Relaxed structures: R-3m RbDyS2(0001) on R-3c Al2O3(0001)

4 cells of RbDyS2(0001) on 3 of Al2O3(0001), with [11-20] along [10-10]; the film is strained by +1.8% and +1.8% in the plane and −1.1% along its normal. The learned potential PET-MAD placed the film on the substrate, for up to three pairs of terminations. DFT then relaxed up to 6 Å on each side of the interface, with the rest of the substrate held and the rest of the film rigid, and the same atoms of each slab alone.

The strained slab of R-3m RbDyS2(0001) alone (12 Dy, 12 Rb and 24 S atoms), relaxed in r2SCAN+rVV10:
48
Lattice="0 8.2256 0 -7.1236 -4.1128 0 0 0 35.84" pbc="T T F"
Rb -1.844 0.931 6.97
Rb -1.844 5.044 6.97
S -0.641 2.988 8.94
S -0.641 7.101 8.94
S -4.182 0.933 8.971
S -4.182 5.046 8.971
Dy -6.539 -3.182 10.374
Dy -3.029 -1.125 10.422
Dy -6.539 0.931 10.374
Dy -3.029 2.988 10.422
S -5.398 -1.126 11.84
S -1.8 0.931 11.843
S -5.398 2.987 11.84
S -1.8 5.044 11.843
Rb -4.191 0.932 14.159
Rb -0.629 2.989 14.159
Rb -4.191 5.045 14.159
Rb -0.629 7.101 14.159
S -6.566 -3.18 16.476
S -3.004 -1.124 16.476
S -6.566 0.932 16.476
S -3.004 2.989 16.476
Dy -5.377 -1.124 17.92
Dy -1.815 0.932 17.92
Dy -5.377 2.989 17.92
Dy -1.815 5.045 17.92
S -4.191 0.932 19.364
S -0.629 2.988 19.364
S -4.191 5.044 19.364
S -0.629 7.101 19.364
Rb -6.565 -3.181 21.682
Rb -3.003 -1.124 21.682
Rb -6.565 0.932 21.682
Rb -3.003 2.989 21.682
S -5.362 -1.124 23.978
S -1.837 0.932 23.977
S -5.362 2.989 23.978
S -1.837 5.045 23.977
Dy -0.61 2.985 25.412
Dy -0.61 7.098 25.412
Dy -4.216 0.927 25.46
Dy -4.216 5.04 25.46
S -6.576 -3.182 26.864
S -2.99 -1.126 26.892
S -6.576 0.931 26.864
S -2.99 2.987 26.892
Rb -1.794 0.928 28.917
Rb -1.794 5.041 28.917
